Relaxed crystal structures

TlMoO3(IO3) (Pna21), relaxed in r2SCAN:
{"group": "Pna2_1", "cell": {"a": 7.753, "b": 10.254, "c": 7.353}, "sites": [["Tl", "4a", 0.0038, 0.6218, 0.25], ["Mo", "4a", 0.007, 0.969, 0.0243], ["I", "4a", 0.2223, 0.2414, 0.1863], ["O", "4a", 0.1355, 0.16, 0.9831], ["O", "4a", 0.7825, 0.1094, 0.0678], ["O", "4a", 0.8695, 0.846, 0.0904], ["O", "4a", 0.2015, 0.8909, 0.9923], ["O", "4a", 0.0611, 0.0207, 0.2811], ["O", "4a", 0.4277, 0.1545, 0.1937]]}

LiNbMoO6 (R3), relaxed in r2SCAN:
{"group": "R3", "cell": {"a": 5.178, "c": 27.254}, "sites": [["Li", "3a", 0, 0, 0.139], ["Li", "3a", 0, 0, 0.3877], ["Mo", "3a", 0, 0, -0.0058], ["Mo", "3a", 0, 0, 0.2461], ["Nb", "3a", 0, 0, 0.4978], ["Nb", "3a", 0, 0, 0.7457], ["O", "9b", 0.957, 0.6767, 0.026], ["O", "9b", 0.3336, 0.0795, 0.2782], ["O", "9b", 0.9182, 0.6493, 0.5279], ["O", "9b", 0.3441, 0.0492, 0.775]]}

CsNbMoO6 (Cc), relaxed in r2SCAN:
{"group": "Cc", "cell": {"a": 10.588, "b": 10.354, "c": 7.564, "beta": 136.36}, "sites": [["Cs", "4a", 0, 0.6203, 0.25], ["Mo", "4a", -0.0123, 0.9918, 0.9954], ["Nb", "4a", 0.2616, 0.227, 0.4877], ["O", "4a", 0.1927, 0.1151, 0.23], ["O", "4a", 0.829, 0.1218, 0.8647], ["O", "4a", 0.8339, 0.8757, 0.7391], ["O", "4a", 0.197, 0.8827, 0.1063], ["O", "4a", 0.0012, 0.931, 0.2244], ["O", "4a", 0.0175, 0.313, 0.2345]]}

LiNbMoO6 (R3), relaxed in r2SCAN:
{"group": "R3", "cell": {"a": 5.192, "c": 13.621}, "sites": [["Li", "3a", 0, 0, 0.785], ["Mo", "3a", 0, 0, -0.0013], ["Nb", "3a", 0, 0, 0.4989], ["O", "9b", 0.0409, 0.3234, 0.0603], ["O", "9b", 0.6511, 0.916, 0.5607]]}

NaNbMoO6 (R3), relaxed in r2SCANh:
{"group": "R3", "cell": {"a": 5.396, "c": 13.606}, "sites": [["Na", "3a", 0, 0, 0.262], ["Mo", "3a", 0, 0, 0.0055], ["Nb", "3a", 0, 0, 0.5088], ["O", "9b", 0.1125, 0.3288, 0.0674], ["O", "9b", 0.6599, 0.8961, 0.5718]]}

NaNbMoO6 (P21), relaxed in r2SCANh:
{"group": "P2_1", "cell": {"a": 5.332, "b": 5.422, "c": 7.813, "beta": 89.64}, "sites": [["Na", "2a", 0.7349, 0.045, -0.002], ["Mo", "2a", 0.7502, 0.5256, 0.7187], ["Nb", "2a", 0.2374, 0.0319, 0.7695], ["O", "2a", 0.8188, 0.4858, 1.0014], ["O", "2a", 0.6832, 0.507, 0.5018], ["O", "2a", 0.4695, 0.2834, 0.7914], ["O", "2a", 0.0308, 0.7012, 0.7198], ["O", "2a", 0.9481, 0.215, 0.727], ["O", "2a", 0.538, 0.7667, 0.7873]]}

NaNbMoO6 (P21), relaxed in r2SCAN:
{"group": "P2_1", "cell": {"a": 5.345, "b": 5.437, "c": 7.831, "beta": 89.65}, "sites": [["Na", "2a", 0.735, 0.045, 0.998], ["Mo", "2a", 0.7503, 0.5249, 0.7189], ["Nb", "2a", 0.2375, 0.031, 0.7692], ["O", "2a", 0.8197, 0.4852, 0.0012], ["O", "2a", 0.6819, 0.5072, 0.5014], ["O", "2a", 0.469, 0.2838, 0.7917], ["O", "2a", 0.0321, 0.7007, 0.7193], ["O", "2a", 0.9477, 0.2142, 0.7262], ["O", "2a", 0.5387, 0.7677, 0.7879]]}

LiNbMoO6 (P21), relaxed in r2SCANh:
{"group": "P2_1", "cell": {"a": 5.109, "b": 5.335, "c": 7.678, "beta": 88.46}, "sites": [["Li", "2a", 0.7429, 0.06, 1.0025], ["Mo", "2a", 0.7658, 0.5498, 0.7107], ["Nb", "2a", 0.2671, 0.0575, 0.7805], ["O", "2a", 0.8708, 0.5274, -0.0003], ["O", "2a", 0.6527, 0.5727, 0.5002], ["O", "2a", 0.4512, 0.3616, 0.8123], ["O", "2a", 0.0425, 0.7518, 0.7019], ["O", "2a", 0.9371, 0.2587, 0.7045], ["O", "2a", 0.5547, 0.8432, 0.811]]}

NbMoO5(OH) (P1), relaxed in r2SCANh:
{"group": "P1", "cell": {"a": 5.415, "b": 5.379, "c": 5.271, "alpha": 59.77, "beta": 61.97, "gamma": 60.43}, "sites": [["H", "1a", 0.075, 0.975, 0.505], ["Mo", "1a", -0.1655, -0.0943, 0.09], ["Nb", "1a", 0.3562, 0.3941, 0.5858], ["O", "1a", 0.1161, 0.1843, 0.8702], ["O", "1a", 0.619, 0.1042, 0.3544], ["O", "1a", 0.1212, 0.6175, 0.2609], ["O", "1a", 0.1111, 0.7918, 0.6805], ["O", "1a", 0.6363, 0.2529, 0.7755], ["O", "1a", 0.6215, 0.6933, 0.1993]]}

NbMoO5(OH) (Pc), relaxed in r2SCANh:
{"group": "Pc", "cell": {"a": 7.423, "b": 5.326, "c": 5.539, "beta": 90.63}, "sites": [["H", "2a", 0.006, 0.0859, 0.04], ["Nb", "2a", 0.2195, 0.7345, 0.2141], ["Mo", "2a", 0.7073, 0.7511, 0.1422], ["O", "2a", 0.1321, 0.0475, 0.0141], ["O", "2a", 0.934, 0.3324, 0.7053], ["O", "2a", 0.4524, 0.8373, 0.2303], ["O", "2a", 0.6497, 0.5433, 0.9145], ["O", "2a", 0.2338, 0.5417, -0.0684], ["O", "2a", 0.7439, 1.0312, -0.0134]]}

NbMoO5(OH) (Pc), relaxed in r2SCAN:
{"group": "Pc", "cell": {"a": 7.439, "b": 5.33, "c": 5.55, "beta": 90.62}, "sites": [["H", "2a", 0.006, 0.0866, 0.04], ["Nb", "2a", 0.2206, 0.7351, 0.2138], ["Mo", "2a", 0.7084, 0.7511, 0.1426], ["O", "2a", 0.1325, 0.0488, 0.0149], ["O", "2a", 0.9358, 0.3344, 0.704], ["O", "2a", 0.4538, 0.8393, 0.2302], ["O", "2a", 0.65, 0.544, 0.9129], ["O", "2a", 0.236, 0.5425, 0.9305], ["O", "2a", 0.7463, 0.0329, 0.9872]]}

NbMoO5(OH) (P21), relaxed in r2SCAN:
{"group": "P2_1", "cell": {"a": 4.706, "b": 4.763, "c": 9.007, "beta": 90.64}, "sites": [["H", "2a", 0.5345, 0.165, 0.4846], ["Nb", "2a", 0.7271, 0.6504, 0.096], ["Mo", "2a", 0.2027, 1.118, 0.2739], ["O", "2a", 0.0431, 0.9295, 0.086], ["O", "2a", 0.4558, 0.3147, 0.0778], ["O", "2a", 0.5108, 0.8281, 0.2321], ["O", "2a", 0.9717, 0.4098, 0.232], ["O", "2a", 0.4667, 0.2871, 0.4044], ["O", "2a", 0.025, 0.92, 0.3948]]}

NbMoO5(OH) (P21), relaxed in r2SCAN:
{"group": "P2_1", "cell": {"a": 5.56, "b": 5.387, "c": 7.398, "beta": 90.76}, "sites": [["H", "2a", 0.0499, 0.225, 0.204], ["Nb", "2a", 0.7265, -0.0116, 0.0215], ["Mo", "2a", 0.7524, 0.0908, 0.5069], ["O", "2a", 0.0382, 0.2211, 0.0717], ["O", "2a", 0.4648, 0.7842, 0.9602], ["O", "2a", 0.0114, 0.2594, 0.4477], ["O", "2a", 0.4781, 0.8001, 0.5427], ["O", "2a", 0.7473, 0.9232, 0.2639], ["O", "2a", 0.7666, 0.1038, 0.747]]}
